Relaxed structures from a DFT study of gaseous ZnMe2(PH3); name: dimethyl(phosphine)zinc

They can include metastable forms and fragments. An ion may have rearranged or come apart. Learned potentials proposed many of the starting structures.

The neutral form of ZnMe2(PH3) (2 C, 9 H, 1 P and 1 Zn atoms, singlet), relaxed in ωB97X-D3(BJ):
13
pbc="F F F"
Zn 0.174 0.5 0.758
C -1.765 0.338 1.001
H -2.108 0.821 1.931
H -2.319 0.805 0.168
H -2.082 -0.719 1.049
C 2.094 0.854 0.826
H 2.426 1.415 -0.065
H 2.388 1.438 1.714
H 2.669 -0.089 0.844
P -0.126 -1.052 -1.66
H -1.167 -0.493 -2.438
H 0.619 -1.557 -2.753
H -0.804 -2.26 -1.375

The cation of ZnMe2(PH3) (2 C, 9 H, 1 P and 1 Zn atoms, charge +1, doublet), relaxed in ωB97X-D3(BJ):
13
pbc="F F F"
Zn 0.173 -0.3 -0.114
C 0.052 1.92 0.046
H 0.948 2.292 -0.459
H -0.901 2.062 -0.48
H 0.037 1.997 1.141
C 1.843 -0.588 -1.094
H 2.68 -0.162 -0.521
H 1.778 -0.1 -2.076
H 1.984 -1.673 -1.219
P -1.775 -1.194 0.983
H -1.916 -2.592 0.956
H -1.89 -0.906 2.354
H -3.015 -0.757 0.484

The neutral form of ZnMe(PH3) (1 C, 6 H, 1 P and 1 Zn atoms, doublet), relaxed in ωB97X-D3(BJ):
9
pbc="F F F"
Zn 1.143 -0.455 0.003
C 0.962 0.249 -1.86
H 0.758 1.323 -1.834
H 1.874 0.08 -2.437
H 0.13 -0.248 -2.367
P -0.965 -0.178 1.648
H -1.171 -1.46 2.194
H -2.297 0.285 1.837
H -0.435 0.404 2.816

The cation of ZnMe(PH3) (1 C, 6 H, 1 P and 1 Zn atoms, charge +1, singlet), relaxed in ωB97X-D3(BJ):
9
pbc="F F F"
Zn 0.124 0.041 -0.245
C 0.982 0.325 -1.936
H 1.362 1.346 -1.989
H 1.812 -0.374 -2.05
H 0.265 0.166 -2.743
P -0.937 -0.31 1.849
H -0.765 -1.59 2.394
H -2.329 -0.145 1.842
H -0.513 0.541 2.878

The anion of ZnMe(PH3) (1 C, 6 H, 1 P and 1 Zn atoms, charge -1, singlet), relaxed in ωB97X-D3(BJ):
9
pbc="F F F"
Zn 1.318 -1.768 0.455
C 0.657 0.037 1.442
H 0.857 0.963 0.883
H 1.197 0.107 2.399
H -0.419 0.003 1.67
P -0.635 0.66 -1.752
H -1.475 0.35 -0.66
H 0.067 -0.57 -1.708
H -1.568 0.218 -2.73
